Relaxed point defects in HgZn2O3 (Fdd2)

Each is one defect in a periodic cell, named by the atoms that it adds and removes. Nearby atoms may have rearranged, and its site needn't be the most stable one. Unless it was free, the lattice is the bulk crystal's, which may come from another functional.

One O vacancy (Hg16O47Zn32, charge +2), relaxed in r2SCAN:
95
Lattice="0 -10.2177 4.662 -6.7689 0 9.3239 -6.7689 0 -9.3239" pbc="T T T"
O -6.582 -1.568 -8.253
O -5.057 -0.27 -5.715
Zn -6.771 -3.329 -4.705
Hg -6.712 -6.68 -4.639
O -6.972 -1.658 -3.656
O -6.928 -8.644 -3.562
O -9.997 -1.561 -3.571
O -3.159 -1.59 -3.62
O -6.779 -4.791 -3.367
Hg -5.074 -1.613 -2.475
Zn -8.446 -8.433 -2.365
Zn -8.487 -5.124 -2.396
Zn -5.078 -5.097 -2.376
Zn -8.465 -1.738 -2.376
Hg -5.028 -8.595 -2.313
O -8.267 -6.765 -1.302
O -8.672 -3.414 -1.319
O -5.258 -6.642 -1.206
O -4.94 -3.498 -1.199
O -8.476 -9.922 -1.059
O -8.44 -0.292 -1.038
O -1.693 -0.307 -1.048
Hg -6.846 -3.77 -0.172
Zn -6.767 -10.216 -0.056
Zn -6.768 -6.92 -0.013
Hg -10.135 -6.659 -0.027
Hg -3.328 -6.687 0.009
Zn -10.179 -3.331 -0.019
Zn -3.387 -3.339 -0.017
Zn -3.381 -0.008 -0.043
O -6.568 -8.574 1.04
O -3.647 -1.667 1.02
O -10.314 -1.649 1.015
O -3.505 -8.651 1.095
O -10.374 -8.638 1.082
O -6.772 -5.406 1.308
O -10.143 -4.81 1.291
O -3.396 -4.818 1.284
Hg -8.48 -8.564 2.235
Zn -5.024 -8.468 2.277
Zn -11.89 -8.435 2.301
Zn -8.48 -5.151 2.304
Zn -11.866 -5.108 2.271
Zn -5.061 -5.142 2.314
Zn -1.707 -5.101 2.293
Zn -11.851 -1.744 2.296
Hg -1.666 -1.565 2.329
Hg -1.628 -8.615 2.406
Zn -4.757 -1.855 2.546
Hg -8.623 -1.64 2.46
O -11.659 -6.767 3.337
O -12.037 -3.426 3.328
O -4.897 -6.82 3.352
O -8.229 -3.543 3.39
O -5.259 -3.48 3.38
O -1.542 -3.515 3.422
O -8.619 -6.693 3.478
O -1.862 -6.654 3.455
O -5.069 -9.992 3.579
O -11.842 -9.92 3.606
O -5.086 -0.289 3.589
Zn -6.804 -9.919 4.366
Zn -10.152 -10.196 4.616
Zn -10.177 -6.893 4.641
Zn -3.389 -6.901 4.63
Hg -10.204 -3.563 4.635
Zn -6.769 -0.002 4.627
Hg -6.708 -6.689 4.7
Zn -6.755 -3.339 4.67
Hg -3.36 -3.562 4.773
O -9.957 -8.55 5.683
O -3.179 -8.567 5.67
O -6.951 -1.667 5.675
O -6.904 -8.709 5.809
O -10.18 -5.384 5.934
O -6.785 -4.831 5.949
O -3.425 -5.433 5.964
Hg -4.972 -8.592 7.02
Zn -8.46 -8.436 6.958
Zn -8.484 -5.111 6.953
Zn -5.111 -5.109 6.977
Zn -8.446 -1.781 6.965
Hg -5.129 -1.575 7.024
O -8.278 -6.781 7.996
O -8.686 -3.445 8.004
O -5.281 -6.68 8.113
O -4.915 -3.535 8.098
O -8.443 -9.97 8.214
Zn -10.135 -10.199 9.276
Zn -3.382 -10.205 9.283
Zn -6.804 -6.887 9.313
Hg -6.84 -3.533 9.321
O -6.61 -8.562 10.334
O -6.798 -5.39 10.6
Zn -6.765 -10.203 13.93

One Hg vacancy (Hg15O48Zn32, charge -2), loosely relaxed in r2SCAN:
95
Lattice="0 -10.2177 4.662 -6.7689 0 9.3239 -6.7689 0 -9.3239" pbc="T T T"
O -6.573 -1.583 -8.25
O -5.048 -0.161 -5.783
Zn -6.773 -3.389 -4.679
O -6.966 -1.61 -3.704
O -7.051 -8.706 -3.627
O -9.983 -1.585 -3.588
O -3.232 -1.569 -3.619
O -6.754 -4.702 -3.299
Hg -5.195 -8.456 -2.641
Zn -8.415 -5.134 -2.453
Zn -8.474 -8.394 -2.408
Zn -5.121 -5.155 -2.415
Zn -8.445 -1.777 -2.395
Hg -5.149 -1.665 -2.383
O -8.292 -6.764 -1.304
O -8.691 -3.436 -1.337
O -5.2 -6.684 -1.195
O -4.849 -3.567 -1.227
O -8.452 -0.289 -1.076
O -1.698 -0.305 -1.106
O -8.478 -9.87 -1.043
Zn -6.723 -10.161 -0.099
Hg -6.815 -3.55 -0.126
Zn -6.766 -0.03 -0.053
Zn -3.389 -0.014 -0.07
Zn -6.761 -6.877 -0.043
Zn -10.159 -3.333 -0.021
Zn -3.345 -3.349 -0.018
Zn -10.142 -0.001 -0.043
Hg -3.332 -6.778 0.086
Hg -10.101 -6.694 0.083
O -6.557 -8.532 1.028
O -10.329 -1.659 1.022
O -3.542 -1.67 1.018
O -10.356 -8.68 1.11
O -6.579 -1.613 1.079
O -3.444 -8.689 1.2
O -6.782 -5.376 1.263
O -10.163 -4.8 1.298
O -3.36 -4.83 1.281
Hg -8.43 -8.611 2.313
Zn -5.033 -8.483 2.304
Zn -8.466 -5.112 2.293
Zn -5.075 -5.124 2.27
Zn -1.664 -5.102 2.345
Zn -5.057 -1.795 2.288
Zn -11.834 -1.697 2.323
Hg -8.473 -1.615 2.33
Hg -1.683 -1.498 2.343
Zn -11.885 -8.416 2.35
Zn -11.888 -5.144 2.372
Hg -1.508 -8.45 2.642
O -11.623 -6.787 3.304
O -4.892 -6.791 3.341
O -5.257 -3.461 3.346
O -12.053 -3.4 3.319
O -1.52 -3.469 3.405
O -8.616 -6.675 3.454
O -1.861 -6.576 3.52
O -8.289 -3.555 3.453
O -11.836 -9.971 3.597
O -5.091 -9.987 3.586
O -5.082 -0.314 3.602
Zn -10.225 -6.879 4.597
Zn -3.366 -6.877 4.646
Zn -6.754 -3.374 4.641
Zn -6.784 -0.005 4.628
Zn -3.391 -0.006 4.608
Hg -6.715 -6.743 4.669
Hg -10.234 -3.551 4.652
Hg -3.395 -3.566 4.658
O -3.249 -8.569 5.67
O -9.949 -8.548 5.671
O -6.956 -1.692 5.658
O -6.937 -8.692 5.776
O -10.159 -5.407 5.935
O -6.76 -4.855 5.947
O -3.419 -5.401 5.969
Zn -8.475 -5.125 6.946
Zn -8.486 -1.775 6.913
Hg -5.038 -8.627 7.039
Zn -8.473 -8.449 6.966
Zn -5.089 -5.124 6.988
Hg -5.115 -1.604 6.984
O -8.272 -6.785 8.011
O -8.64 -3.44 7.979
O -5.249 -6.689 8.139
O -4.92 -3.542 8.107
O -8.464 -9.952 8.25
Zn -6.777 -0.013 9.247
Zn -10.171 -10.166 9.264
Zn -6.792 -6.912 9.327
Hg -6.831 -3.536 9.36
O -6.602 -8.585 10.358
O -6.786 -5.397 10.595

One Hg vacancy (Hg15O48Zn32, charge -1, atomic moments summing to 0.9 μB), relaxed in r2SCAN:
95
Lattice="0 -10.2177 4.662 -6.7689 0 9.3239 -6.7689 0 -9.3239" pbc="T T T"
O -6.577 -1.574 -8.241
O -5.042 -0.169 -5.779
Zn -6.772 -3.385 -4.679
O -6.959 -1.62 -3.703
O -7.039 -8.7 -3.618
O -9.977 -1.58 -3.587
O -3.229 -1.569 -3.612
O -6.759 -4.726 -3.321
Hg -5.172 -8.483 -2.621
Zn -8.471 -8.396 -2.408
Zn -5.121 -5.151 -2.428
Zn -8.419 -5.13 -2.449
Zn -8.443 -1.776 -2.392
Hg -5.141 -1.653 -2.37
O -8.29 -6.764 -1.308
O -8.685 -3.441 -1.337
O -5.212 -6.681 -1.209
O -4.863 -3.575 -1.236
O -8.448 -0.287 -1.077
O -1.698 -0.304 -1.1
O -8.474 -9.874 -1.049
Zn -6.724 -10.169 -0.1
Hg -6.817 -3.54 -0.102
Zn -6.764 -0.023 -0.05
Zn -3.389 -0.015 -0.059
Zn -6.762 -6.877 -0.047
Zn -3.359 -3.359 -0.022
Zn -10.157 -3.334 -0.021
Zn -10.14 -0.003 -0.045
Hg -3.344 -6.772 0.055
Hg -10.103 -6.695 0.065
O -6.558 -8.535 1.022
O -10.328 -1.662 1.022
O -3.545 -1.679 1.015
O -10.356 -8.674 1.116
O -6.579 -1.605 1.082
O -3.458 -8.68 1.192
O -6.785 -5.384 1.266
O -10.168 -4.808 1.299
O -3.361 -4.84 1.283
Hg -8.422 -8.616 2.31
Zn -5.043 -8.476 2.307
Zn -11.883 -8.419 2.35
Zn -8.467 -5.11 2.29
Zn -5.079 -5.124 2.271
Zn -1.67 -5.106 2.344
Zn -5.058 -1.793 2.292
Zn -11.832 -1.709 2.323
Hg -8.473 -1.604 2.336
Hg -1.697 -1.517 2.349
Zn -11.886 -5.139 2.367
Hg -1.535 -8.475 2.609
O -11.621 -6.786 3.309
O -4.893 -6.789 3.345
O -5.258 -3.461 3.345
O -12.05 -3.404 3.326
O -8.625 -6.675 3.448
O -8.288 -3.553 3.447
O -1.52 -3.484 3.413
O -1.866 -6.592 3.507
O -11.841 -9.967 3.601
O -5.087 -9.982 3.589
O -5.076 -0.31 3.604
Zn -10.215 -6.884 4.599
Zn -3.369 -6.878 4.646
Zn -6.756 -3.37 4.64
Zn -6.776 -0.002 4.634
Zn -3.389 -0.001 4.61
Hg -6.719 -6.735 4.674
Hg -3.408 -3.555 4.665
Hg -10.221 -3.545 4.653
O -3.244 -8.566 5.672
O -9.942 -8.548 5.671
O -6.955 -1.69 5.661
O -6.934 -8.682 5.772
O -10.161 -5.408 5.931
O -6.762 -4.852 5.946
O -3.414 -5.4 5.964
Zn -8.475 -5.121 6.946
Zn -8.481 -1.778 6.919
Hg -5.039 -8.625 7.039
Zn -8.463 -8.446 6.969
Zn -5.088 -5.119 6.983
Hg -5.113 -1.603 6.983
O -8.272 -6.779 8.012
O -8.645 -3.441 7.985
O -5.25 -6.683 8.135
O -4.917 -3.54 8.106
O -8.459 -9.945 8.258
Zn -10.162 -10.171 9.27
Zn -6.791 -6.902 9.325
Zn -6.779 -0.01 9.253
Hg -6.829 -3.529 9.356
O -6.599 -8.574 10.359
O -6.787 -5.39 10.6

One Zn vacancy (Hg16O48Zn31, charge -2), loosely relaxed in r2SCAN:
95
Lattice="0 -10.2177 4.662 -6.7689 0 9.3239 -6.7689 0 -9.3239" pbc="T T T"
Zn -6.753 -0.031 -9.216
O -6.63 -1.615 -8.108
O -4.682 -0.428 -5.824
Zn -6.773 -3.405 -4.726
Hg -6.684 -6.822 -4.541
O -7.122 -1.852 -3.633
O -10.107 -1.599 -3.519
O -6.904 -8.693 -3.416
O -6.765 -4.877 -3.41
O -3.18 -1.528 -3.449
Hg -5.307 -1.37 -2.707
Zn -8.521 -8.371 -2.386
Zn -8.47 -5.078 -2.403
Zn -5.031 -5.046 -2.438
Zn -8.552 -1.769 -2.342
Hg -5.143 -8.728 -1.831
O -4.828 -3.44 -1.359
O -8.307 -6.717 -1.316
O -5.269 -6.621 -1.3
O -8.69 -3.461 -1.305
O -8.892 -9.785 -1.159
O -8.487 -0.241 -1.082
O -1.629 -0.294 -0.989
Hg -6.709 -3.388 -0.204
Zn -3.38 -3.264 -0.057
Hg -10.12 -6.805 0.045
Zn -6.789 -6.722 -0.04
Hg -3.333 -6.69 -0.044
Zn -10.183 -3.435 -0.041
Zn -3.381 -0.055 -0.018
O -10.326 -1.728 0.92
O -6.421 -8.287 1.029
O -3.422 -8.617 1.119
O -3.5 -1.674 1.065
O -6.585 -1.518 1.074
O -10.336 -8.695 1.235
O -6.806 -5.206 1.224
O -3.397 -4.813 1.217
O -10.178 -4.886 1.281
Hg -8.206 -8.799 2.001
Zn -5.107 -5.051 2.231
Zn -1.709 -5.118 2.222
Zn -4.975 -8.409 2.3
Zn -11.863 -5.173 2.299
Zn -8.476 -5.102 2.292
Zn -11.784 -1.85 2.274
Zn -5.044 -1.756 2.263
Hg -8.512 -1.582 2.263
Zn -11.871 -8.485 2.389
Hg -1.587 -8.619 2.481
Hg -1.607 -1.437 2.761
O -8.679 -6.742 3.326
O -4.861 -6.694 3.316
O -12.012 -3.506 3.349
O -1.514 -3.537 3.342
O -5.273 -3.412 3.334
O -11.68 -6.803 3.383
O -8.307 -3.52 3.44
O -1.814 -6.62 3.451
O -5.04 -9.943 3.564
O -5.156 -0.297 3.594
O -11.888 -9.975 3.673
Hg -6.804 -6.738 4.491
Zn -6.764 -10.188 4.551
Zn -10.126 -6.946 4.625
Zn -3.384 -6.816 4.595
Hg -3.42 -3.499 4.62
Zn -6.767 -3.333 4.634
Zn -10.149 -10.173 4.67
Hg -10.19 -3.438 4.709
Zn -6.772 -0.027 4.665
Zn -3.555 -0.013 4.703
O -3.198 -8.505 5.564
O -6.929 -8.632 5.728
O -10.035 -8.547 5.738
O -6.959 -1.692 5.72
O -10.117 -5.391 5.887
O -3.405 -5.357 5.924
O -6.751 -4.873 5.877
Hg -4.994 -8.711 6.916
Zn -8.482 -8.469 6.917
Zn -5.113 -5.177 6.933
Zn -8.428 -5.131 6.914
Zn -8.427 -1.787 7.046
Hg -5.174 -1.654 7.153
O -8.247 -6.798 7.984
O -8.612 -3.49 8.013
O -5.224 -6.755 8.074
O -4.977 -3.643 8.127
O -8.371 -9.944 8.236
Zn -9.986 -10.211 9.332
Zn -6.751 -6.948 9.276
Hg -6.865 -3.502 9.45
O -6.567 -8.579 10.378
O -6.774 -5.46 10.58

One interstitial O atom (Hg16O49Zn32, charge -2), loosely relaxed in r2SCAN:
97
Lattice="0 -10.2177 4.662 -6.7689 0 9.3239 -6.7689 0 -9.3239" pbc="T T T"
O -6.538 -1.62 -8.258
O -5.083 -0.162 -5.743
Hg -6.875 -6.799 -4.718
Zn -6.813 -3.327 -4.711
O -6.958 -1.615 -3.69
O -3.2 -1.501 -3.614
O -7.16 -8.894 -3.544
O -9.947 -1.653 -3.547
O -5.227 -6.886 -3.449
O -6.858 -4.639 -3.322
Zn -5.149 -5.182 -2.426
Zn -8.404 -1.827 -2.354
Hg -5.122 -1.561 -2.373
Hg -5.176 -8.616 -2.295
Zn -8.535 -8.425 -2.337
Zn -8.451 -5.11 -2.344
O -8.332 -6.782 -1.264
O -4.823 -3.495 -1.342
O -8.621 -3.44 -1.246
O -8.403 -0.331 -1.06
O -1.69 -0.286 -1.128
O -8.502 -9.936 -1.034
O -5.332 -6.262 -0.755
Hg -3.322 -6.674 -0.432
Hg -6.663 -3.662 -0.081
Zn -3.345 -3.366 -0.07
Zn -6.703 -0.009 -0.062
Zn -6.814 -10.153 -0.017
Zn -10.11 -3.309 0.008
Zn -10.123 -0.001 -0.026
Zn -6.903 -6.874 0.112
Hg -10.084 -6.707 0.237
O -3.564 -8.565 1.022
O -3.53 -1.669 0.969
O -6.535 -1.613 1.033
O -10.298 -8.729 1.118
O -6.663 -8.546 1.101
O -10.309 -1.65 1.05
O -3.375 -4.836 1.224
O -10.173 -4.764 1.317
O -6.91 -5.346 1.408
Hg -1.717 -8.646 2.232
Zn -5.06 -8.419 2.248
Zn -5.075 -5.122 2.171
Zn -1.746 -5.101 2.236
Zn -11.834 -8.484 2.324
Zn -11.875 -5.076 2.348
Zn -5.025 -1.791 2.253
Zn -11.814 -1.717 2.311
Hg -8.401 -1.62 2.277
Hg -1.671 -1.511 2.274
Zn -8.554 -5.05 2.424
Hg -8.486 -8.581 2.535
O -11.575 -6.782 3.158
O -4.879 -6.753 3.308
O -5.252 -3.458 3.295
O -1.865 -6.668 3.428
O -1.524 -3.506 3.35
O -12.041 -3.369 3.35
O -8.33 -3.471 3.52
O -11.827 -9.993 3.6
O -5.04 -9.907 3.559
O -8.717 -6.631 3.555
O -5.039 -0.349 3.615
Zn -3.353 -10.203 4.597
Zn -3.42 -6.892 4.625
Hg -6.739 -6.738 4.611
Hg -3.409 -3.57 4.594
Zn -6.728 -3.374 4.609
Zn -6.744 -0.052 4.618
Zn -3.362 -0.075 4.657
Zn -10.328 -6.882 4.761
Hg -10.279 -3.542 4.766
O -9.818 -8.616 5.643
O -3.271 -8.543 5.669
O -6.92 -1.71 5.676
O -6.819 -8.671 5.772
O -3.357 -5.407 5.926
O -6.624 -4.851 5.918
O -9.949 -5.276 6.012
Zn -8.398 -8.485 6.92
Zn -8.464 -1.783 6.916
Zn -4.994 -5.154 6.985
Zn -8.286 -5.068 6.953
Hg -5.09 -1.643 6.998
Hg -4.999 -8.626 7.125
O -8.145 -6.801 8.014
O -8.561 -3.412 8.017
O -4.847 -3.574 8.115
O -5.174 -6.676 8.183
O -8.412 -9.95 8.255
Zn -10.114 -10.154 9.243
Zn -6.768 -0.059 9.226
Zn -6.706 -6.908 9.37
Hg -6.748 -3.573 9.353
O -6.563 -8.611 10.35
O -6.793 -5.407 10.629

One interstitial O atom (Hg16O49Zn32, charge -1, atomic moments summing to 0.9 μB), loosely relaxed in r2SCAN:
97
Lattice="0 -10.2177 4.662 -6.7689 0 9.3239 -6.7689 0 -9.3239" pbc="T T T"
O -6.567 -1.552 -8.231
O -5.083 -0.169 -5.737
Hg -6.847 -6.787 -4.715
Zn -6.811 -3.323 -4.714
Zn -10.122 -0.056 -4.674
O -6.957 -1.639 -3.678
O -7.138 -8.772 -3.604
O -9.952 -1.631 -3.551
O -3.201 -1.523 -3.607
O -5.205 -6.89 -3.501
O -6.852 -4.744 -3.403
Zn -5.119 -5.192 -2.412
Zn -8.455 -5.115 -2.351
Hg -5.11 -1.564 -2.353
Hg -5.134 -8.614 -2.261
Zn -8.536 -8.435 -2.34
Zn -8.422 -1.801 -2.349
O -8.306 -6.788 -1.28
O -4.875 -3.531 -1.339
O -8.614 -3.447 -1.278
O -8.483 -9.95 -1.066
O -1.691 -0.279 -1.117
O -8.421 -0.323 -1.041
O -5.307 -6.408 -0.845
Hg -3.283 -6.686 -0.355
Zn -3.376 -3.382 -0.082
Zn -6.815 -10.175 -0.014
Hg -6.699 -3.641 -0.033
Zn -10.101 -3.314 -0.006
Zn -6.718 -0.009 -0.049
Zn -6.885 -6.884 0.105
Hg -10.07 -6.7 0.19
O -3.572 -8.584 1.045
O -10.317 -1.662 1.047
O -3.566 -1.681 0.952
O -10.295 -8.709 1.117
O -6.66 -8.562 1.093
O -6.56 -1.609 1.051
O -3.383 -4.847 1.227
O -10.16 -4.773 1.31
O -6.882 -5.367 1.398
Hg -1.703 -8.657 2.21
Zn -5.066 -5.126 2.209
Zn -1.744 -5.106 2.236
Zn -11.831 -8.474 2.315
Zn -5.075 -8.425 2.263
Zn -11.873 -5.053 2.313
Zn -5.045 -1.786 2.264
Zn -11.821 -1.718 2.307
Hg -8.429 -1.613 2.306
Hg -1.737 -1.572 2.274
Zn -8.535 -5.053 2.412
Hg -8.466 -8.594 2.518
O -11.642 -6.76 3.186
O -4.873 -6.765 3.322
O -5.256 -3.455 3.302
O -12.04 -3.367 3.349
O -1.828 -6.678 3.437
O -1.533 -3.527 3.37
O -8.725 -6.64 3.532
O -8.326 -3.483 3.52
O -11.825 -9.964 3.614
O -5.056 -9.917 3.568
O -5.029 -0.334 3.609
Zn -3.364 -10.207 4.592
Zn -3.403 -6.897 4.624
Hg -6.738 -6.724 4.627
Hg -3.426 -3.558 4.62
Zn -6.729 -3.357 4.619
Zn -6.73 -0.047 4.615
Zn -10.128 -10.214 4.662
Zn -10.279 -6.883 4.747
Hg -10.274 -3.557 4.751
O -9.838 -8.606 5.684
O -3.256 -8.553 5.667
O -6.913 -1.697 5.683
O -6.835 -8.662 5.765
O -3.357 -5.409 5.923
O -6.638 -4.843 5.92
O -9.962 -5.298 6.027
Zn -8.389 -8.484 6.939
Zn -8.456 -1.778 6.922
Zn -8.292 -5.066 6.97
Zn -4.999 -5.134 6.98
Hg -5.083 -1.616 7.012
Hg -5.005 -8.619 7.105
O -8.125 -6.795 8.012
O -8.581 -3.41 8.022
O -4.854 -3.559 8.119
O -5.165 -6.669 8.165
O -8.412 -9.949 8.27
Zn -6.775 -0.024 9.225
Zn -10.114 -10.168 9.257
Zn -6.685 -6.89 9.367
Hg -6.759 -3.511 9.352
O -6.556 -8.598 10.343
O -6.795 -5.374 10.609

One interstitial Hg atom (Hg17O48Zn32, charge +2), loosely relaxed in r2SCAN:
97
Lattice="0 -10.2177 4.662 -6.7689 0 9.3239 -6.7689 0 -9.3239" pbc="T T T"
O -6.623 -1.595 -8.14
O -5.048 -0.253 -5.683
Hg -6.756 -6.675 -4.576
Zn -6.753 -3.252 -4.64
O -6.827 -8.679 -3.618
O -9.939 -1.608 -3.566
O -6.953 -1.613 -3.581
O -3.165 -1.539 -3.561
O -6.698 -4.777 -3.39
Zn -8.337 -8.638 -2.465
Zn -8.392 -4.991 -2.465
Hg -5.052 -1.594 -2.357
Zn -5.056 -5.096 -2.323
Zn -8.461 -1.795 -2.328
Hg -4.993 -8.577 -2.238
O -8.176 -6.799 -1.467
Hg -10.225 -6.913 -1.357
O -8.654 -3.464 -1.278
O -5.273 -6.646 -1.176
O -4.907 -3.517 -1.198
O -8.437 -9.936 -1.025
O -8.486 -0.371 -0.968
O -1.686 -0.294 -1.028
Zn -6.742 -0.081 -0.064
Zn -10.084 -10.214 0.015
Zn -6.738 -10.195 -0.012
Zn -6.809 -6.837 0
Hg -3.341 -6.681 0.049
Hg -6.795 -3.455 0.02
Zn -10.152 -3.381 0.004
Zn -3.383 -3.316 -0.004
Zn -10.19 -0.014 0.012
Zn -3.379 -0.006 -0.045
O -6.582 -8.504 1.028
O -10.373 -1.708 1.029
O -3.527 -8.642 1.11
O -3.572 -1.649 1.05
O -6.568 -1.546 1.185
Hg -10.089 -6.782 1.311
O -6.784 -5.358 1.293
O -3.378 -4.795 1.303
O -10.269 -8.834 1.392
O -10.145 -4.738 1.457
Zn -5.041 -8.448 2.303
Zn -5.068 -5.112 2.286
Zn -1.702 -5.121 2.299
Zn -11.84 -1.735 2.346
Hg -8.554 -1.479 2.292
Hg -1.642 -8.646 2.378
Zn -12.02 -5.022 2.415
Zn -8.303 -4.945 2.441
Zn -5.039 -1.808 2.362
Hg -1.761 -1.652 2.391
Zn -11.989 -8.571 2.451
Hg -8.133 -8.749 2.576
O -11.685 -6.788 3.348
O -4.887 -6.778 3.348
O -8.657 -6.653 3.411
O -5.302 -3.467 3.377
O -12.037 -3.377 3.415
O -1.85 -6.684 3.451
O -1.484 -3.586 3.487
O -8.317 -3.374 3.488
O -5.075 -9.929 3.615
O -11.871 -10.055 3.663
O -5.002 -0.29 3.678
Zn -3.385 -6.89 4.622
Hg -3.436 -3.513 4.601
Zn -10.176 -6.891 4.654
Hg -6.698 -6.629 4.665
Hg -10.196 -3.522 4.728
Zn -6.792 -3.226 4.654
O -7.043 -8.634 5.635
O -9.979 -8.554 5.681
O -3.207 -8.55 5.716
O -6.916 -1.609 5.742
O -10.188 -5.41 5.944
O -6.883 -4.766 5.887
O -3.414 -5.381 5.951
Hg -5.243 -8.984 6.781
Zn -5.218 -4.983 6.846
Zn -8.48 -8.41 6.962
Zn -8.52 -5.105 6.973
Zn -8.439 -1.771 6.984
Hg -5.039 -1.662 6.995
O -5.48 -6.736 7.837
O -8.297 -6.762 8.02
O -8.67 -3.435 8.018
O -4.911 -3.606 8.149
O -8.413 -9.884 8.279
Zn -10.106 -10.199 9.28
Zn -6.746 -10.198 9.317
Zn -6.793 -6.888 9.304
Hg -6.851 -3.487 9.341
Zn -6.773 -0.088 9.306
O -6.552 -8.529 10.354
O -6.791 -5.396 10.59

One interstitial Zn atom (Hg16O48Zn33, charge +2), loosely relaxed in r2SCAN:
97
Lattice="0 -10.2177 4.662 -6.7689 0 9.3239 -6.7689 0 -9.3239" pbc="T T T"
O -6.634 -1.581 -8.151
O -5.036 -0.284 -5.706
Hg -6.693 -6.699 -4.674
Zn -6.724 -0.008 -4.71
Zn -6.76 -3.299 -4.643
O -6.851 -8.647 -3.607
O -6.951 -1.64 -3.593
O -9.944 -1.521 -3.526
O -3.191 -1.548 -3.549
O -6.715 -4.84 -3.405
Zn -8.355 -8.553 -2.42
Zn -8.395 -5.072 -2.438
Zn -5.063 -5.11 -2.34
Zn -8.452 -1.842 -2.318
Hg -5.075 -1.564 -2.317
Hg -5.005 -8.595 -2.241
O -8.178 -6.797 -1.336
O -8.656 -3.505 -1.279
O -5.241 -6.661 -1.186
O -4.899 -3.529 -1.224
O -8.431 -9.918 -1.024
O -1.684 -0.31 -1.015
Hg -10.184 -6.832 -0.906
O -8.477 -0.394 -0.947
Zn -10.103 -10.154 0.006
Zn -6.734 -6.839 0.04
Zn -10.17 -3.467 0.001
Hg -6.783 -3.441 -0.002
Zn -3.384 -3.317 -0.016
Zn -10.201 -0.064 0.014
Zn -6.743 -0.052 -0.005
Zn -3.37 -0.008 -0.009
Hg -3.329 -6.674 0.076
O -6.539 -8.532 1.028
O -10.377 -1.772 1.013
O -3.536 -8.649 1.112
O -3.577 -1.663 1.054
O -10.277 -8.602 1.223
O -6.571 -1.555 1.199
O -6.725 -5.34 1.296
O -10.14 -4.938 1.345
O -3.37 -4.789 1.301
Zn -10.076 -6.804 1.786
Zn -11.961 -8.629 2.334
Zn -5.023 -8.44 2.338
Zn -5.039 -5.078 2.321
Zn -1.718 -5.1 2.338
Zn -11.977 -4.998 2.318
Zn -8.307 -4.946 2.337
Zn -11.851 -1.77 2.325
Hg -8.561 -1.537 2.295
Hg -8.179 -8.925 2.398
Hg -1.675 -8.651 2.419
Zn -5.039 -1.782 2.383
Hg -1.771 -1.632 2.41
O -11.6 -6.812 3.233
O -8.722 -6.713 3.272
O -4.876 -6.762 3.368
O -12.039 -3.409 3.402
O -5.256 -3.442 3.412
O -1.855 -6.678 3.472
O -1.532 -3.561 3.518
O -8.316 -3.448 3.486
O -11.86 -10.042 3.633
O -5.076 -9.917 3.652
O -5.018 -0.251 3.667
Hg -6.761 -6.684 4.574
Zn -6.764 -0.003 4.626
Zn -10.156 -6.924 4.667
Zn -3.382 -6.884 4.664
Hg -10.209 -3.515 4.736
Hg -3.435 -3.507 4.746
Zn -6.781 -3.284 4.656
O -9.983 -8.588 5.672
O -7.031 -8.616 5.687
O -3.189 -8.547 5.733
O -6.937 -1.641 5.719
O -10.185 -5.431 5.922
O -6.852 -4.846 5.875
O -3.415 -5.419 6.008
Hg -5.167 -8.83 6.823
Zn -5.212 -5.092 6.889
Zn -8.5 -8.429 6.978
Zn -8.508 -5.124 6.954
Zn -8.45 -1.774 6.98
Hg -5.082 -1.703 7.002
O -8.296 -6.774 8.02
O -5.41 -6.726 8.038
O -8.675 -3.455 7.996
O -4.933 -3.636 8.137
O -8.438 -9.924 8.263
Zn -10.113 -10.209 9.286
Hg -6.87 -3.471 9.333
Zn -6.762 -0.055 9.309
Zn -6.846 -6.887 9.365
O -6.621 -8.564 10.358
O -6.822 -5.372 10.617
